Relaxed structures: amorphous Zn78Ga12W10 oxide

A learned potential made each cell by melting and quenching, and DFT then relaxed it at 0 K.

A cell of the glass, with its volume free (Ga6O56W4Zn35), relaxed in r2SCAN+rVV10:
101
Lattice="10.7354 0 0 0 10.7354 0 0 0 10.7354" pbc="T T T"
O 7.358 7.738 0.251
O 10.394 8.769 0.379
Zn 6.587 9.481 0.361
Zn 1.967 8.33 0.739
Zn 3.687 0.38 0.879
Zn 7.832 3.608 1.07
O 4.946 6.741 1.145
O 8.134 10.458 1.227
O 10.545 0.738 1.327
O 0.628 3.466 1.397
Zn 10.486 5.171 1.489
Zn 2.669 3.37 1.605
O 5.3 10.19 1.6
W 9.799 9.847 1.669
Zn 8.041 6.983 1.877
O 2.874 5.298 2.019
O 2.839 1.477 2.121
O 6.627 2.548 2.142
O 8.514 5.178 2.144
Zn 6.714 0.639 2.415
O 2.799 8.05 2.431
Zn 0.819 1.905 2.671
W 4.298 6.271 2.793
O 8.846 8.471 2.788
Zn 4.24 9.305 3.034
O 0.383 9.604 3.05
O 5.45 4.966 3.21
O 0.184 5.987 3.258
Zn 1.07 7.702 3.45
O 5.162 7.66 3.72
Ga 6.338 3.403 3.763
O 2.183 3.055 3.904
Zn 3.623 1.65 3.952
Zn 1.595 4.856 4.017
Zn 9.09 5.362 4.015
O 7.6 0.302 4.1
O 10.462 1.38 4.264
O 3.075 6.153 4.401
O 4.431 10.613 4.398
Zn 8.422 9.187 4.536
O 7.953 3.656 4.657
Ga 0.506 10.375 4.788
O 5.165 2.548 4.881
Zn 8.663 1.766 5.016
O 1.358 8.349 5.293
Zn 1.092 2.333 5.415
Zn 6.207 10.585 5.351
O 1.916 0.565 5.528
Zn 5.657 7.499 5.649
O 8.718 6.265 5.658
O 0.635 4.158 5.787
Ga 2.806 7.346 5.782
O 9.882 9.643 5.764
O 7.056 8.784 5.862
O 5.743 5.651 6.186
Zn 3.459 10.321 6.157
Zn 7.397 4.789 6.311
O 4.08 8.485 6.486
Zn 9.985 5.135 6.722
O 8.28 1.242 6.836
Zn 5.092 2.561 6.763
O 5.287 0.421 6.968
Zn 0.159 8.31 6.987
Zn 1.911 4.618 7.094
Zn 8.084 7.585 7.059
O 2.812 6.293 7.286
Zn 9.107 10.472 7.502
O 8.63 4.077 7.609
Zn 4.547 5.335 7.586
O 3.582 3.531 7.665
O 0.099 6.525 7.727
O 3.026 0.687 8.059
O 9.258 8.727 8.173
O 1.715 9.049 8.193
Zn 8.124 2.34 8.382
O 6.093 2.367 8.444
Zn 3.45 7.907 8.504
O 0.007 0.398 8.577
O 7.684 6.527 8.668
W 5.381 0.298 8.823
O 1.248 4.294 8.971
W 1.678 10.702 9.023
O 4.726 6.441 9.187
O 4.608 9.448 9.179
Ga 2.66 3.117 9.27
Ga 0.77 6.039 9.343
Zn 8.623 4.836 9.404
O 7.007 10.565 9.37
Zn 9.061 7.712 9.762
O 1.673 1.766 9.985
Ga 6.364 6.452 10.001
Zn 5.509 3.256 10.09
O 2.141 6.988 10.139
O 4.681 1.305 10.21
O 8.868 2.918 10.217
O 6.748 4.686 10.501
O 9.993 5.982 10.461
Zn 10.649 2.356 10.641
O 3.713 3.836 10.628
Zn 3.555 5.779 10.712
O 2.236 10.06 10.691

A cell of the glass, with its volume free (Ga4O55W5Zn34), relaxed in r2SCAN+rVV10:
98
Lattice="10.6902 0 0 0 10.6902 0 0 0 10.6902" pbc="T T T"
Ga 4.858 3.051 0.012
O 2.97 5.787 0.134
O 6.03 4.404 0.333
Zn 0.87 8.82 0.26
Zn 2.198 3.705 0.491
O 5.288 9.936 0.572
O 7.854 9.709 0.977
O 0.543 6.742 1.078
Zn 6.63 0.544 1.215
Zn 9.531 10.603 1.174
O 8.85 4.079 1.305
O 2.608 8.597 1.352
O 3.785 3.193 1.546
Ga 2.362 6.757 1.612
Zn 5.93 6.492 1.663
Zn 6.988 3.672 1.883
Zn 4.341 9.254 2.142
O 1.029 4.023 2.175
O 9.971 1.549 2.336
O 10.649 9.35 2.253
O 6.311 1.964 2.363
W 10.086 3.382 2.377
Zn 10.183 7.369 2.502
Zn 4.409 1.765 2.809
Zn 7.542 8.832 2.791
O 5.732 8.085 2.856
Zn 4.298 4.585 3.01
O 6.24 5.172 2.98
O 3.512 0.118 3.074
O 3.02 6.033 3.121
Zn 1.762 9.627 3.067
O 8.569 7.257 3.547
Zn 9.818 0.075 3.79
O 8.005 10.386 3.79
O 9.541 4.017 3.972
O 0.676 7.274 4.164
O 3.05 8.508 4.239
O 4.342 3.099 4.267
Zn 7.42 5.833 4.393
Zn 5.359 7.933 4.747
O 0.804 10.437 4.667
W 2.371 6.871 4.959
Zn 3.642 10.384 4.976
O 1.108 2.409 5.137
Zn 9.709 7.965 5.069
Zn 2.763 3.338 5.327
O 1.781 5.1 5.405
O 4.177 6.427 5.387
Zn 0.08 4.101 5.512
Zn 7.258 10.55 5.518
O 5.405 9.704 5.584
Zn 5.574 2.886 5.722
O 6.824 4.438 5.797
O 6.812 7.104 5.941
O 9.575 1.138 6.016
W 0.612 0.876 6.202
O 8.51 9.11 6.304
O 2.719 0.349 6.484
O 6.697 1.485 6.513
Zn 5.488 5.779 6.647
O 9.598 6.807 6.642
O 1.961 7.627 6.558
O 3.87 3.026 6.934
O 9.752 3.923 7.112
Ga 8.027 4.335 7.197
Zn 4.995 9.356 7.403
O 0.38 10.083 7.386
W 8.028 7.719 7.473
Zn 0.541 6.748 7.613
O 1.16 1.967 7.755
Ga 3.198 1.534 7.954
Zn 2.014 9.214 8.063
O 5.015 0.57 8.248
Zn 3.224 4.439 8.226
O 7.68 5.906 8.171
O 6.58 8.604 8.278
W 6.689 1.456 8.419
O 7.103 3.248 8.41
O 1.384 5.121 8.391
O 4.751 5.605 8.372
Zn 0.211 3.544 8.583
O 8.065 0.404 8.731
O 3.796 8.647 8.701
Zn 9.707 9.928 8.709
O 8.944 8.163 8.979
O 1.022 7.885 9.217
O 2.513 0.301 9.28
O 3.425 2.931 9.534
Zn 6.402 5.479 9.54
Zn 4.069 6.993 9.627
Zn 1.009 1.289 9.885
Zn 1.104 6.091 10.031
Zn 3.996 10.178 10.004
O 6.116 1.718 10.222
Zn 6.733 8.82 10.304
O 10.619 10.466 10.328
O 0.511 3.031 10.432
O 5.877 7.117 10.603

A cell of the glass, with its volume free (Ga6O55W4Zn34), relaxed in r2SCAN+rVV10:
99
Lattice="10.6767 0 0 0 10.6767 0 0 0 10.6767" pbc="T T T"
O 3.657 2.517 0.1
O 5.892 9.331 0.115
O 0.566 1.716 0.521
Zn 2.457 8.88 0.859
Zn 3.548 4.357 0.992
O 0.642 9.6 0.959
Zn 6.363 2.542 1.137
Zn 10.112 8.11 1.115
O 8.174 1.945 1.272
O 1.671 4.623 1.336
Zn 3.676 1.194 1.565
O 5.214 7.278 1.695
O 8.294 8.737 1.688
Zn 7.18 7.205 1.815
O 2.498 7.258 1.811
Zn 9.209 4.806 1.942
O 7.322 5.189 1.891
O 10.232 6.432 1.94
Zn 5.206 9.442 1.878
O 5.546 1.015 2.025
Zn 0.931 3.033 2.147
O 5.123 3.908 2.106
Zn 1.094 0.325 2.186
O 3.294 10.016 2.348
Ga 1.265 6.086 2.445
O 2.24 1.812 2.801
Ga 8.957 1.859 2.896
O 9.945 3.407 3.028
O 10.11 0.445 3.247
Zn 3.887 7.287 3.152
W 6.037 5.003 3.35
Zn 8.967 9.496 3.325
Ga 5.957 0.802 3.801
O 6.752 6.717 3.825
O 5.697 9.574 3.797
O 7.656 1.369 4.114
O 4.364 5.482 4.092
O 1.582 5.995 4.252
O 10.649 8.66 4.293
Zn 3.541 10.025 4.375
O 6.747 3.91 4.473
Zn 2.699 1.894 4.677
O 4.549 1.142 4.934
O 3.502 8.152 4.893
Ga 6.448 8.238 4.851
Zn 1.581 7.844 4.956
O 8.065 9.098 5.069
Zn 0.137 10.506 5.058
Ga 2.894 5.177 5.278
O 1.996 0.145 5.437
O 9.151 5.794 5.395
Zn 9.434 7.719 5.456
O 2.279 3.493 5.555
Zn 8.23 1.877 5.847
O 9.556 0.41 6.372
O 6.026 7.574 6.459
O 9.403 3.181 6.802
Zn 4.16 7.664 6.827
Zn 5.019 1.317 6.864
O 3.216 5.969 6.89
O 1.067 7.812 6.85
W 9.119 4.97 6.964
Zn 7.963 9.999 6.95
O 6.944 1.182 7.055
Zn 2.359 3.23 7.429
O 9.14 7.927 7.425
Zn 2.21 10.563 7.394
O 4.141 10.173 7.484
Zn 10.341 1.473 7.741
O 4.272 2.876 7.734
O 7.57 5.244 7.798
O 10.345 5.691 8.022
O 1.517 1.563 8.13
Zn 7.082 7.391 8.053
W 0.137 7.926 8.39
O 6.905 9.395 8.492
O 0.8 9.661 8.556
Zn 2.854 5.76 8.755
O 4.479 7.929 8.877
Zn 7.288 1.45 8.967
O 1.753 4.117 9.078
O 9.19 1.103 9.298
W 4.863 9.826 9.262
O 5.46 0.886 9.369
Ga 4.801 3.265 9.414
O 1.258 6.933 9.536
Zn 1.903 2.314 9.927
O 6.606 3.244 9.937
O 9.633 8.413 9.87
Zn 7.591 4.965 10.017
O 4.306 5.096 9.971
O 7.091 6.821 10.022
Zn 0.488 5.119 10.147
Zn 10.578 10.589 10.136
O 3.348 10.043 10.234
Zn 7.745 8.829 10.266
Zn 5.134 6.845 10.441
O 9.416 4.43 10.585
Zn 9.485 2.501 10.657

A cell of the glass, with its volume free (Ga6O55W4Zn34), relaxed in r2SCAN+rVV10:
99
Lattice="10.5881 0 0 0 10.5881 0 0 0 10.5881" pbc="T T T"
Zn 9.342 2.21 0.146
O 3.371 4.133 0.133
Ga 6.641 10.543 0.075
O 2.395 10.383 0.379
Zn 7.911 4.747 0.509
O 5.032 9.814 0.62
Zn 3.538 5.95 0.703
Zn 5.127 3.136 0.776
O 0.62 2.13 0.935
O 0.84 5.93 0.88
O 7.723 9.241 0.94
O 6.759 1.508 1.075
Ga 1.531 8.907 1.088
O 3.033 7.824 1.169
Zn 2.206 3.157 1.344
W 6.735 7.747 1.31
Ga 3.787 0.263 1.579
O 8.65 3.364 1.638
O 8.021 6.522 1.672
O 3.819 2.044 1.757
O 5.235 6.232 1.886
Zn 0.261 0.872 2.486
O 8.878 0.966 2.604
O 0.705 9.576 2.562
O 6.191 3.5 2.655
W 7.439 2.007 2.789
O 2.319 4.491 2.777
Zn 1.264 6.155 2.773
Zn 4.002 8.111 2.864
O 5.963 8.403 2.884
Zn 9.802 3.91 3.091
Ga 5.693 5.153 3.325
O 3.621 10.089 3.276
O 0.439 2.498 3.748
O 10.106 5.729 3.653
Zn 8.552 6.869 3.717
O 2.413 7.364 3.774
O 6.496 0.862 3.918
Ga 1.996 3.431 4.212
Zn 1.735 9.23 4.177
Zn 6.68 9.489 4.314
O 8.284 2.945 4.352
O 8.504 8.693 4.434
O 7.046 5.874 4.453
O 4.587 5.014 4.789
Zn 3.776 0.615 4.911
O 10.483 10.573 4.957
Zn 2.917 6.037 5.068
Zn 9.818 1.842 5.229
O 3.067 2.394 5.279
O 1.537 4.685 5.564
Zn 10.575 5.791 5.625
O 0.205 7.795 5.606
Zn 7.595 4.454 5.713
O 2.545 9.9 5.789
Zn 6.777 1.473 5.908
Zn 5.646 6.616 5.944
O 5.816 8.641 5.853
W 9.706 9.193 5.856
Zn 4.537 3.537 6.12
O 8.297 0.367 6.38
O 5.063 0.717 6.474
O 6.416 3.217 6.648
O 3.716 6.935 6.554
Zn 3.954 8.816 6.566
O 9.102 5.255 6.724
Zn 1.732 2.985 6.941
O 10.413 2.517 6.961
O 8.496 8.44 7.124
Zn 6.907 9.519 7.19
O 6.48 5.911 7.538
O 0.017 9.837 7.514
Zn 1.874 10.473 7.503
O 3.32 4.047 7.57
Zn 8.183 6.654 7.822
Zn 9.332 1.065 7.982
Zn 9.444 3.882 8.033
Zn 2.94 5.903 7.974
Ga 4.819 0.517 8.303
O 2.099 1.603 8.448
O 3.645 9.67 8.373
O 1.025 5.976 8.479
Zn 6.556 3.095 8.663
O 6.545 10.405 8.841
O 8.397 2.559 8.991
Zn 3.336 3.011 9.186
Zn 5.538 5.878 9.186
O 5.015 2.018 9.324
Zn 9.739 9.195 9.26
O 9.069 7.338 9.422
O 3.819 6.69 9.467
O 9.811 0.436 9.833
O 9.496 4.882 9.864
W 0.051 6.361 9.914
Zn 1.165 0.968 10.034
Zn 3.921 8.588 10
O 6.279 4.359 10.2
O 6.146 7.486 10.254
O 0.588 8.212 10.257

A cell of the glass, with its volume free (Ga4O55W5Zn34), relaxed in r2SCAN+rVV10:
98
Lattice="10.5835 0 0 0 10.5835 0 0 0 10.5835" pbc="T T T"
O 0.52 8.603 0.021
Zn 6.79 2.162 0.18
O 1.716 6.389 0.264
O 4.751 2.093 0.411
Ga 3.901 3.737 0.532
O 1.618 0.61 0.624
Zn 7.232 6.611 0.824
Zn 3.546 6.653 0.91
O 2.135 3.409 1.013
O 4.815 5.229 1.067
Zn 10.398 6.944 1.136
O 6.115 8.878 1.099
O 9.484 3.604 1.487
W 7.868 9.527 1.603
O 7.074 0.831 1.727
Zn 2.675 1.616 1.888
O 8.816 7.985 1.944
O 9.47 10.552 1.901
O 6.66 3.21 2.12
Zn 0.739 4.267 2.098
Zn 0.826 10.204 2.057
Zn 8.956 1.822 2.151
O 4.448 0.398 2.52
O 3.949 7.575 2.51
O 6.962 6.064 2.589
O 0.614 6.177 2.724
W 5.557 1.875 2.805
Zn 8.104 4.397 2.785
Zn 5.032 9.084 2.806
O 4.136 2.951 3.222
Zn 5.113 6.008 3.171
Zn 2.288 7.041 3.388
O 1.495 8.959 3.428
O 7.086 9.251 3.385
O 1.741 1.01 3.482
Zn 7.988 7.214 3.846
O 9.164 2.205 4.002
O 1.092 3.853 3.983
O 3.576 5.73 4.324
Zn 2.955 10.366 4.312
O 6.245 1.525 4.4
Zn 0.439 2.081 4.377
O 8.724 5.253 4.403
Zn 2.929 3.927 4.485
Zn 0.149 5.494 4.56
Ga 0.384 8.654 4.843
O 4.584 9.462 4.879
O 9.24 8.076 5.022
Zn 6.374 10.073 5.025
O 6.199 6.784 5.059
Zn 8.122 1.721 5.436
O 1.258 7.11 5.505
Ga 8.523 4.826 6.176
Zn 2.943 6.257 6.18
O 0.206 9.985 6.16
O 2.742 0.1 6.303
O 7.634 0.113 6.342
O 0.627 2.046 6.387
O 2.599 4.295 6.49
O 10.299 5.098 6.598
Zn 8.798 9.173 6.573
O 7.894 3.198 6.657
W 6.022 6.853 6.81
Zn 4.13 9.443 6.89
O 4.232 7.473 7.04
Zn 0.039 6.928 7.121
O 7.816 6.164 7.223
W 1.24 0.582 7.294
Zn 0.882 3.762 7.306
O 6.723 8.483 7.32
O 5.468 5.189 7.437
Zn 4.041 3.699 7.527
O 5.233 2.291 7.841
O 9.589 8.232 8.103
Zn 6.809 10.498 8.147
Ga 6.96 2.823 8.177
O 1.621 6.609 8.316
O 1.859 9.345 8.32
O 2.386 1.54 8.489
O 4.95 10.086 8.606
O 10.544 0.557 8.661
Zn 8.289 7.076 8.949
Zn 4.216 1.232 9.183
O 7.547 1.348 9.159
O 0.3 3.62 9.251
O 3.65 4.411 9.372
Zn 5.574 5.212 9.533
W 1.87 7.997 9.493
Zn 9.782 9.667 9.526
O 7.178 3.947 9.684
Zn 1.743 4.841 9.701
O 6.4 6.975 9.653
Zn 5.462 8.704 9.869
Zn 1.003 1.928 10.023
O 3.56 8.117 10.108
Zn 9.162 4.223 10.185
O 8.079 9.446 10.327
O 9.034 6.146 10.509

A cell of the glass, with its volume free (Ga6O55W4Zn34), relaxed in r2SCAN+rVV10:
99
Lattice="10.7404 0 0 0 10.7404 0 0 0 10.7404" pbc="T T T"
Zn 7.15 5.214 0.107
O 5.443 7.602 0.102
Zn 10.1 6.519 0.169
O 10.13 1.714 0.401
O 8.199 6.808 0.507
W 4.223 1.038 0.609
O 2.445 0.781 0.765
O 10.154 4.589 0.889
Ga 9.417 10.723 0.887
Ga 9.012 3.11 1
O 2.094 3.867 1.081
Zn 3.941 4.408 1.082
O 7.922 9.642 1.185
O 5.118 10.427 1.33
O 10.698 7.982 1.4
Zn 1.159 2.085 1.467
O 4.68 2.506 1.491
O 5.896 4.965 1.631
Zn 1.928 7.487 1.585
Ga 5.403 6.785 1.734
O 3.649 6.283 2.077
Zn 8.608 7.768 2.146
Zn 0.712 4.689 2.325
O 8.001 2.56 2.433
O 10.06 0.224 2.605
Zn 6.443 9.665 2.616
Zn 6.433 3.56 2.923
O 6.485 7.674 2.943
O 2.373 9.005 2.888
Zn 0.087 9.242 3.007
O 0.427 2.855 3.11
O 1.408 6.291 3.264
Zn 8.602 1.173 3.613
O 9.425 8.094 3.838
O 2.756 1.083 3.877
Ga 3.145 5.893 3.863
O 4.751 9.977 4.089
Zn 0.622 1.333 4.22
W 2.945 10.039 4.209
O 7.47 10.357 4.162
O 5.579 2.377 4.442
O 2.806 4.193 4.463
O 10.01 5.139 4.477
Zn 0.063 6.92 4.483
O 6.871 4.868 4.56
Zn 6.064 6.737 4.687
O 0.853 10.226 4.667
Zn 0.893 4.076 4.812
Zn 3.705 2.57 4.892
Zn 5.959 0.543 4.957
O 4.173 6.925 4.961
Zn 8.351 8.898 5.206
O 8.453 2.073 5.413
Ga 8.463 5.448 5.354
Zn 6.797 3.243 5.713
O 7.664 7.098 5.918
O 2.853 9.35 5.904
O 0.664 2.455 5.956
O 0.436 7.598 6.252
Zn 0.452 9.6 6.452
Ga 9.741 2.888 6.558
O 3.449 1.588 6.711
Zn 3.68 7.724 6.698
O 9.219 9.829 6.69
O 6.276 0.453 6.921
Zn 8.205 0.692 6.883
O 8.745 4.423 6.912
O 0.88 4.958 6.951
Zn 2.124 2.977 7.374
O 3.673 4.267 7.356
Zn 2.941 10.632 7.539
O 6.114 3.387 7.597
O 5.026 6.647 7.661
Zn 5.048 1.769 7.782
W 0.703 6.502 7.805
Zn 7.778 6.874 7.907
O 2.323 7.231 8.047
Zn 5.968 9.617 7.957
O 9.156 1.942 8.085
O 1.138 10.384 8.148
O 4.173 9.253 8.193
W 5.053 4.959 8.276
O 9.734 7.244 8.373
Zn 9.279 9.168 8.526
Zn 7.961 3.569 8.604
O 7.384 8.683 8.704
O 6.929 5.433 8.844
O 1.224 2.679 8.999
Zn 10.722 1.229 9.13
O 4.668 1.205 9.615
O 0.672 5.878 9.596
Zn 3.973 8.112 9.751
O 4.406 4.84 9.917
Zn 1.173 9.427 9.895
O 10.087 10.111 9.997
Zn 1.028 4.087 10.212
O 7.751 3.425 10.463
Zn 7.172 8.404 10.594
O 2.411 8.388 10.718
